Relaxed structures from a DFT study of these cases:
- 1,2-ethanedithiol adsorbed on bare Ru(0001)
- the reaction ethanedithiol → C2H5S2* + H* (by S-H scission; ethanedithiol = 1,2-ethanedithiol) on bare Ru(0001)
- the reaction ethanedithiol → C2H5S2* + H* (by C-H scission; ethanedithiol = 1,2-ethanedithiol) on bare Ru(0001)

They can include metastable forms and reference structures, such as a clean host or a free molecule. Learned potentials proposed many of the starting structures, and made any amorphous part.

A slab (C2H6Ru64S2), relaxed in r2SCAN+rVV10 with the first 32 atoms held:
74
Lattice="10.788 0 0 -5.394 9.3427 0 0 0 25" pbc="T T F"
Ru 0 1.557 6
Ru 2.697 1.557 6
Ru 5.394 1.557 6
Ru 8.091 1.557 6
Ru -1.348 3.893 6
Ru 1.348 3.893 6
Ru 4.045 3.893 6
Ru 6.743 3.893 6
Ru -2.697 6.228 6
Ru 0 6.228 6
Ru 2.697 6.228 6
Ru 5.394 6.228 6
Ru -4.045 8.564 6
Ru -1.348 8.564 6
Ru 1.348 8.564 6
Ru 4.045 8.564 6
Ru 1.348 0.779 8.126
Ru 4.045 0.779 8.126
Ru 6.743 0.779 8.126
Ru 9.44 0.779 8.126
Ru 0 3.114 8.126
Ru 2.697 3.114 8.126
Ru 5.394 3.114 8.126
Ru 8.091 3.114 8.126
Ru -1.348 5.45 8.126
Ru 1.348 5.45 8.126
Ru 4.045 5.45 8.126
Ru 6.743 5.45 8.126
Ru -2.697 7.786 8.126
Ru 0 7.786 8.126
Ru 2.697 7.786 8.126
Ru 5.394 7.786 8.126
Ru 2.692 1.55 10.243
Ru -0.005 1.559 10.249
Ru 5.387 1.563 10.249
Ru -1.348 3.895 10.25
Ru 1.343 3.895 10.238
Ru 4.059 3.905 10.234
Ru -0.015 6.229 10.242
Ru 2.696 6.229 10.243
Ru 8.093 1.559 10.251
Ru 6.739 3.891 10.251
Ru -2.7 6.227 10.263
Ru 5.395 6.231 10.261
Ru -4.054 8.563 10.262
Ru -1.352 8.568 10.255
Ru 1.35 8.555 10.25
Ru 4.044 8.559 10.251
Ru 4.095 0.74 12.294
Ru 6.736 0.779 12.297
Ru 9.421 0.778 12.298
Ru -0.061 3.133 12.29
Ru 2.72 3.072 12.316
Ru 5.423 3.107 12.293
Ru 8.088 3.11 12.304
Ru -1.364 5.447 12.301
Ru 6.75 5.445 12.303
Ru -2.694 7.769 12.3
Ru -0.016 7.797 12.293
Ru 2.701 7.842 12.298
Ru 5.387 7.79 12.304
Ru 1.333 0.753 12.378
Ru 1.319 5.461 12.354
Ru 4.056 5.458 12.371
S 2.127 1.968 14.214
S 2.639 5.424 14.228
H 3.119 1.508 15.031
H 0.497 3.499 15.033
H 2.648 6.544 15.003
C 1.443 3.147 15.46
C 2.407 4.281 15.708
H 3.403 3.926 15.98
H 1.245 2.59 16.38
H 2.025 4.933 16.496

A slab (C2H6Ru64S2), relaxed in r2SCAN+rVV10 with the first 32 atoms held:
74
Lattice="10.788 0 0 -5.394 9.3427 0 0 0 25" pbc="T T F"
Ru 0 1.557 6
Ru 2.697 1.557 6
Ru 5.394 1.557 6
Ru 8.091 1.557 6
Ru -1.348 3.893 6
Ru 1.348 3.893 6
Ru 4.045 3.893 6
Ru 6.743 3.893 6
Ru -2.697 6.228 6
Ru 0 6.228 6
Ru 2.697 6.228 6
Ru 5.394 6.228 6
Ru -4.045 8.564 6
Ru -1.348 8.564 6
Ru 1.348 8.564 6
Ru 4.045 8.564 6
Ru 1.348 0.779 8.126
Ru 4.045 0.779 8.126
Ru 6.743 0.779 8.126
Ru 9.44 0.779 8.126
Ru 0 3.114 8.126
Ru 2.697 3.114 8.126
Ru 5.394 3.114 8.126
Ru 8.091 3.114 8.126
Ru -1.348 5.45 8.126
Ru 1.348 5.45 8.126
Ru 4.045 5.45 8.126
Ru 6.743 5.45 8.126
Ru -2.697 7.786 8.126
Ru 0 7.786 8.126
Ru 2.697 7.786 8.126
Ru 5.394 7.786 8.126
Ru 2.695 1.556 10.246
Ru 5.388 1.56 10.25
Ru -1.349 3.895 10.245
Ru 1.348 3.894 10.241
Ru 4.053 3.908 10.236
Ru -0.002 6.23 10.244
Ru 1.347 8.56 10.245
Ru -0.008 1.557 10.253
Ru 8.09 1.558 10.252
Ru 6.739 3.889 10.254
Ru -2.696 6.228 10.262
Ru 2.698 6.225 10.252
Ru 5.388 6.232 10.263
Ru -4.054 8.558 10.252
Ru -1.353 8.567 10.259
Ru 4.042 8.565 10.256
Ru 4.094 0.746 12.298
Ru 6.737 0.777 12.3
Ru 9.413 0.782 12.302
Ru -0.069 3.122 12.283
Ru 2.724 3.104 12.336
Ru 5.404 3.119 12.297
Ru 8.091 3.111 12.303
Ru 6.733 5.445 12.305
Ru -1.377 5.458 12.293
Ru 4.068 5.462 12.3
Ru -2.693 7.768 12.301
Ru -0.023 7.809 12.295
Ru 2.711 7.806 12.299
Ru 5.376 7.773 12.304
Ru 1.34 0.762 12.373
Ru 1.339 5.45 12.382
S 2.016 2.005 14.204
S 1.247 5.705 14.707
H 0.035 3.057 14.987
H -0.069 5.686 15.033
H 2.952 1.579 15.102
C 1.026 2.941 15.442
H 2.763 4.214 15.757
C 1.673 4.27 15.791
H 0.93 2.299 16.322
H 1.378 4.584 16.796

A slab (C2H6Ru64S2), relaxed in r2SCAN+rVV10 with the first 32 atoms held:
74
Lattice="10.788 0 0 -5.394 9.3427 0 0 0 25" pbc="T T F"
Ru 0 1.557 6
Ru 2.697 1.557 6
Ru 5.394 1.557 6
Ru 8.091 1.557 6
Ru -1.348 3.893 6
Ru 1.348 3.893 6
Ru 4.045 3.893 6
Ru 6.743 3.893 6
Ru -2.697 6.228 6
Ru 0 6.228 6
Ru 2.697 6.228 6
Ru 5.394 6.228 6
Ru -4.045 8.564 6
Ru -1.348 8.564 6
Ru 1.348 8.564 6
Ru 4.045 8.564 6
Ru 1.348 0.779 8.126
Ru 4.045 0.779 8.126
Ru 6.743 0.779 8.126
Ru 9.44 0.779 8.126
Ru 0 3.114 8.126
Ru 2.697 3.114 8.126
Ru 5.394 3.114 8.126
Ru 8.091 3.114 8.126
Ru -1.348 5.45 8.126
Ru 1.348 5.45 8.126
Ru 4.045 5.45 8.126
Ru 6.743 5.45 8.126
Ru -2.697 7.786 8.126
Ru 0 7.786 8.126
Ru 2.697 7.786 8.126
Ru 5.394 7.786 8.126
Ru 5.383 1.56 10.246
Ru 8.091 1.559 10.243
Ru -1.35 3.887 10.249
Ru -2.695 6.233 10.247
Ru 2.696 6.222 10.221
Ru -4.044 8.569 10.247
Ru 1.331 8.575 10.228
Ru 4.054 8.572 10.234
Ru 0.005 1.562 10.255
Ru 2.693 1.555 10.264
Ru 1.348 3.902 10.269
Ru 4.053 3.895 10.26
Ru 6.741 3.885 10.255
Ru 0 6.229 10.262
Ru 5.392 6.223 10.263
Ru -1.353 8.566 10.254
Ru 1.359 0.779 12.3
Ru 4.03 0.78 12.3
Ru 6.73 0.781 12.346
Ru -0.005 3.121 12.299
Ru 2.687 3.074 12.299
Ru 5.389 3.104 12.319
Ru 8.104 3.16 12.3
Ru -1.365 5.442 12.294
Ru 1.305 5.427 12.345
Ru 6.772 5.453 12.317
Ru -2.704 7.786 12.302
Ru -0.05 7.799 12.29
Ru 2.687 7.771 12.265
Ru 5.442 7.809 12.287
Ru 9.455 0.776 12.367
Ru 4.061 5.454 12.4
H 5.396 4.663 13.396
S 2.758 6.396 14.088
S 8.07 0.618 14.226
H 8.032 1.694 15.062
H 4.414 7.699 15.242
C 3.369 7.479 15.478
C 2.544 8.73 15.637
H 1.479 8.508 15.728
H 3.316 6.885 16.393
H 2.878 9.288 16.516

A slab (C2H6Ru64S2), relaxed in r2SCAN+rVV10 with the first 32 atoms held:
74
Lattice="10.788 0 0 -5.394 9.3427 0 0 0 25" pbc="T T F"
Ru 0 1.557 6
Ru 2.697 1.557 6
Ru 5.394 1.557 6
Ru 8.091 1.557 6
Ru -1.348 3.893 6
Ru 1.348 3.893 6
Ru 4.045 3.893 6
Ru 6.743 3.893 6
Ru -2.697 6.228 6
Ru 0 6.228 6
Ru 2.697 6.228 6
Ru 5.394 6.228 6
Ru -4.045 8.564 6
Ru -1.348 8.564 6
Ru 1.348 8.564 6
Ru 4.045 8.564 6
Ru 1.348 0.779 8.126
Ru 4.045 0.779 8.126
Ru 6.743 0.779 8.126
Ru 9.44 0.779 8.126
Ru 0 3.114 8.126
Ru 2.697 3.114 8.126
Ru 5.394 3.114 8.126
Ru 8.091 3.114 8.126
Ru -1.348 5.45 8.126
Ru 1.348 5.45 8.126
Ru 4.045 5.45 8.126
Ru 6.743 5.45 8.126
Ru -2.697 7.786 8.126
Ru 0 7.786 8.126
Ru 2.697 7.786 8.126
Ru 5.394 7.786 8.126
Ru -0.003 1.558 10.219
Ru 5.395 1.558 10.247
Ru 8.083 1.557 10.249
Ru -2.699 6.23 10.243
Ru -0.003 6.229 10.247
Ru 2.696 6.231 10.249
Ru 5.391 6.22 10.241
Ru 2.701 1.555 10.252
Ru -1.347 3.897 10.263
Ru 1.343 3.894 10.259
Ru 4.043 3.9 10.258
Ru 6.738 3.899 10.262
Ru -4.041 8.566 10.26
Ru -1.353 8.565 10.257
Ru 1.347 8.566 10.255
Ru 4.039 8.568 10.255
Ru 4.071 0.792 12.317
Ru 6.732 0.776 12.298
Ru 9.383 0.757 12.332
Ru 5.385 3.114 12.299
Ru 8.048 3.14 12.295
Ru 0.001 3.18 12.348
Ru 2.733 3.153 12.295
Ru 4.027 5.424 12.291
Ru 6.755 5.434 12.292
Ru -1.359 5.47 12.301
Ru 1.352 5.466 12.3
Ru -2.668 7.759 12.314
Ru 0.003 7.776 12.304
Ru 2.656 7.79 12.296
Ru 1.368 0.774 12.37
Ru 5.377 7.749 12.363
H 2.7 0.006 13.381
S -0.061 1.528 13.999
S 5.045 7.6 14.702
H 5.771 6.531 15.099
H -3.73 8.804 15.312
C 0.052 0.84 15.713
C -4.746 8.794 15.708
H 9.827 0.865 16.116
H 0.693 1.519 16.278
H -4.75 8.393 16.725

A slab (C2H6Ru64S2), relaxed in r2SCAN+rVV10 with the first 32 atoms held:
74
Lattice="10.788 0 0 -5.394 9.3427 0 0 0 25" pbc="T T F"
Ru 0 1.557 6
Ru 2.697 1.557 6
Ru 5.394 1.557 6
Ru 8.091 1.557 6
Ru -1.348 3.893 6
Ru 1.348 3.893 6
Ru 4.045 3.893 6
Ru 6.743 3.893 6
Ru -2.697 6.228 6
Ru 0 6.228 6
Ru 2.697 6.228 6
Ru 5.394 6.228 6
Ru -4.045 8.564 6
Ru -1.348 8.564 6
Ru 1.348 8.564 6
Ru 4.045 8.564 6
Ru 1.348 0.779 8.126
Ru 4.045 0.779 8.126
Ru 6.743 0.779 8.126
Ru 9.44 0.779 8.126
Ru 0 3.114 8.126
Ru 2.697 3.114 8.126
Ru 5.394 3.114 8.126
Ru 8.091 3.114 8.126
Ru -1.348 5.45 8.126
Ru 1.348 5.45 8.126
Ru 4.045 5.45 8.126
Ru 6.743 5.45 8.126
Ru -2.697 7.786 8.126
Ru 0 7.786 8.126
Ru 2.697 7.786 8.126
Ru 5.394 7.786 8.126
Ru 0.001 1.559 10.249
Ru 8.077 1.558 10.239
Ru -1.349 3.889 10.25
Ru 0.003 6.235 10.245
Ru 2.698 6.23 10.247
Ru 5.39 6.223 10.246
Ru 1.343 8.566 10.241
Ru 4.045 8.567 10.244
Ru 2.703 1.555 10.254
Ru 5.393 1.556 10.264
Ru 1.347 3.891 10.259
Ru 4.045 3.897 10.258
Ru 6.746 3.896 10.254
Ru -2.697 6.232 10.25
Ru -4.044 8.563 10.253
Ru -1.346 8.564 10.255
Ru 4.061 0.774 12.304
Ru 6.714 0.792 12.295
Ru 9.43 0.813 12.345
Ru 2.707 3.132 12.299
Ru 5.401 3.118 12.304
Ru 8.075 3.127 12.296
Ru 0.004 3.183 12.296
Ru 1.34 5.431 12.295
Ru 4.048 5.421 12.293
Ru -1.347 5.455 12.3
Ru 6.746 5.454 12.3
Ru 5.421 7.74 12.284
Ru -2.682 7.775 12.3
Ru -0.021 7.791 12.302
Ru 1.367 0.785 12.381
Ru 2.713 7.786 12.374
S -0.047 0.868 14.219
H 5.114 7.215 14.649
S 2.778 7.741 14.718
H -0.031 1.999 14.976
H 2.466 8.992 15.138
C 4.506 7.762 15.388
C 5.088 9.115 15.705
H -4.715 8.992 16.163
H 4.492 7.157 16.298
H 9.842 0.346 16.378

A slab (C2H6Ru64S2), relaxed in r2SCAN+rVV10 with the first 32 atoms held:
74
Lattice="10.788 0 0 -5.394 9.3427 0 0 0 25" pbc="T T F"
Ru 0 1.557 6
Ru 2.697 1.557 6
Ru 5.394 1.557 6
Ru 8.091 1.557 6
Ru -1.348 3.893 6
Ru 1.348 3.893 6
Ru 4.045 3.893 6
Ru 6.743 3.893 6
Ru -2.697 6.228 6
Ru 0 6.228 6
Ru 2.697 6.228 6
Ru 5.394 6.228 6
Ru -4.045 8.564 6
Ru -1.348 8.564 6
Ru 1.348 8.564 6
Ru 4.045 8.564 6
Ru 1.348 0.779 8.126
Ru 4.045 0.779 8.126
Ru 6.743 0.779 8.126
Ru 9.44 0.779 8.126
Ru 0 3.114 8.126
Ru 2.697 3.114 8.126
Ru 5.394 3.114 8.126
Ru 8.091 3.114 8.126
Ru -1.348 5.45 8.126
Ru 1.348 5.45 8.126
Ru 4.045 5.45 8.126
Ru 6.743 5.45 8.126
Ru -2.697 7.786 8.126
Ru 0 7.786 8.126
Ru 2.697 7.786 8.126
Ru 5.394 7.786 8.126
Ru 1.348 3.896 10.249
Ru 4.037 3.89 10.25
Ru 6.738 3.891 10.239
Ru -2.7 6.229 10.245
Ru 5.396 6.229 10.249
Ru -4.045 8.59 10.244
Ru -1.352 8.566 10.248
Ru 4.038 8.57 10.238
Ru 0.001 1.561 10.255
Ru 2.691 1.562 10.257
Ru 5.391 1.558 10.256
Ru 8.088 1.556 10.252
Ru -1.343 3.89 10.251
Ru 0.002 6.226 10.252
Ru 2.697 6.224 10.259
Ru 1.345 8.565 10.259
Ru 1.348 0.82 12.305
Ru 4.045 0.788 12.301
Ru 6.739 0.784 12.304
Ru 9.428 0.796 12.296
Ru 0.006 3.108 12.304
Ru 2.686 3.111 12.305
Ru 5.396 3.097 12.291
Ru 8.083 3.092 12.288
Ru 1.342 5.449 12.306
Ru 6.729 5.38 12.281
Ru -2.705 7.808 12.35
Ru 0.036 7.808 12.294
Ru 2.647 7.807 12.289
Ru 5.384 7.815 12.33
Ru -1.348 5.439 12.372
Ru 4.056 5.445 12.392
S -2.238 6.547 14.214
S 4.801 6.721 14.239
H 6.986 4.815 14.697
H 3.904 7.327 15.068
C 7.264 5.717 15.266
H -1.527 7.066 15.264
C 6.05 6.532 15.631
H 6.295 7.554 15.925
H -2.999 5.385 16.166
H 5.508 6.034 16.44

A slab (C2H6Ru64S2), relaxed in r2SCAN+rVV10 with the first 32 atoms held:
74
Lattice="10.788 0 0 -5.394 9.3427 0 0 0 25" pbc="T T F"
Ru 0 1.557 6
Ru 2.697 1.557 6
Ru 5.394 1.557 6
Ru 8.091 1.557 6
Ru -1.348 3.893 6
Ru 1.348 3.893 6
Ru 4.045 3.893 6
Ru 6.743 3.893 6
Ru -2.697 6.228 6
Ru 0 6.228 6
Ru 2.697 6.228 6
Ru 5.394 6.228 6
Ru -4.045 8.564 6
Ru -1.348 8.564 6
Ru 1.348 8.564 6
Ru 4.045 8.564 6
Ru 1.348 0.779 8.126
Ru 4.045 0.779 8.126
Ru 6.743 0.779 8.126
Ru 9.44 0.779 8.126
Ru 0 3.114 8.126
Ru 2.697 3.114 8.126
Ru 5.394 3.114 8.126
Ru 8.091 3.114 8.126
Ru -1.348 5.45 8.126
Ru 1.348 5.45 8.126
Ru 4.045 5.45 8.126
Ru 6.743 5.45 8.126
Ru -2.697 7.786 8.126
Ru 0 7.786 8.126
Ru 2.697 7.786 8.126
Ru 5.394 7.786 8.126
Ru -0.001 1.556 10.221
Ru 5.396 1.558 10.248
Ru 8.078 1.554 10.239
Ru -2.699 6.227 10.246
Ru 0 6.231 10.244
Ru 2.69 6.23 10.248
Ru 5.396 6.224 10.243
Ru 1.336 8.569 10.245
Ru 4.038 8.567 10.248
Ru 2.701 1.555 10.252
Ru -1.347 3.897 10.263
Ru 1.344 3.893 10.263
Ru 4.044 3.896 10.255
Ru 6.739 3.9 10.259
Ru -4.033 8.564 10.264
Ru -1.351 8.563 10.263
Ru 4.073 0.788 12.318
Ru 6.727 0.788 12.292
Ru 9.41 0.8 12.315
Ru 5.391 3.113 12.299
Ru 8.046 3.136 12.291
Ru 0.004 3.18 12.341
Ru 2.734 3.152 12.295
Ru 4.041 5.399 12.283
Ru 6.754 5.442 12.298
Ru -1.351 5.472 12.3
Ru 1.34 5.453 12.297
Ru -2.67 7.757 12.321
Ru -0.004 7.775 12.303
Ru 5.39 7.758 12.348
Ru 1.368 0.77 12.378
Ru 2.674 7.787 12.358
H 2.701 0.003 13.39
S -0.049 1.505 14.032
S 4.025 7.753 14.24
H 4.026 6.679 15.078
H 8.428 0.253 15.408
C -0.24 0.593 15.647
C 3.948 9.032 15.602
H 0.694 0.052 15.798
H -0.362 1.351 16.424
H 3.847 8.462 16.528

A slab (C2H6Ru64S2), relaxed in r2SCAN+rVV10 with the first 32 atoms held:
74
Lattice="10.788 0 0 -5.394 9.3427 0 0 0 25" pbc="T T F"
Ru 0 1.557 6
Ru 2.697 1.557 6
Ru 5.394 1.557 6
Ru 8.091 1.557 6
Ru -1.348 3.893 6
Ru 1.348 3.893 6
Ru 4.045 3.893 6
Ru 6.743 3.893 6
Ru -2.697 6.228 6
Ru 0 6.228 6
Ru 2.697 6.228 6
Ru 5.394 6.228 6
Ru -4.045 8.564 6
Ru -1.348 8.564 6
Ru 1.348 8.564 6
Ru 4.045 8.564 6
Ru 1.348 0.779 8.126
Ru 4.045 0.779 8.126
Ru 6.743 0.779 8.126
Ru 9.44 0.779 8.126
Ru 0 3.114 8.126
Ru 2.697 3.114 8.126
Ru 5.394 3.114 8.126
Ru 8.091 3.114 8.126
Ru -1.348 5.45 8.126
Ru 1.348 5.45 8.126
Ru 4.045 5.45 8.126
Ru 6.743 5.45 8.126
Ru -2.697 7.786 8.126
Ru 0 7.786 8.126
Ru 2.697 7.786 8.126
Ru 5.394 7.786 8.126
Ru -1.346 3.888 10.249
Ru 1.345 3.897 10.239
Ru 6.739 3.892 10.234
Ru -2.702 6.23 10.238
Ru 2.691 6.227 10.245
Ru 5.395 6.23 10.243
Ru -1.353 8.565 10.243
Ru 4.038 8.571 10.24
Ru 0.002 1.56 10.255
Ru 2.692 1.562 10.264
Ru 5.389 1.561 10.264
Ru 8.09 1.556 10.255
Ru 4.039 3.888 10.251
Ru 0.005 6.228 10.251
Ru -4.047 8.581 10.251
Ru 1.344 8.568 10.252
Ru 1.336 0.805 12.303
Ru 4.05 0.771 12.323
Ru 6.751 0.783 12.3
Ru 9.429 0.797 12.297
Ru 0.006 3.107 12.3
Ru 2.664 3.121 12.325
Ru 5.4 3.099 12.313
Ru 8.087 3.073 12.281
Ru -1.317 5.443 12.336
Ru 1.348 5.447 12.297
Ru 6.743 5.394 12.332
Ru 4.028 5.454 12.349
Ru -2.699 7.816 12.343
Ru 0.038 7.811 12.289
Ru 2.644 7.81 12.286
Ru 5.377 7.821 12.336
H 4.054 2.337 13.383
S -2.29 6.457 14.172
S 4.678 6.685 14.195
C 7.076 5.433 14.491
H 7.42 4.47 14.868
H 3.848 7.215 15.143
C 5.972 6.016 15.333
H -1.691 6.781 15.376
H 5.486 5.239 15.926
H 6.273 6.843 15.983
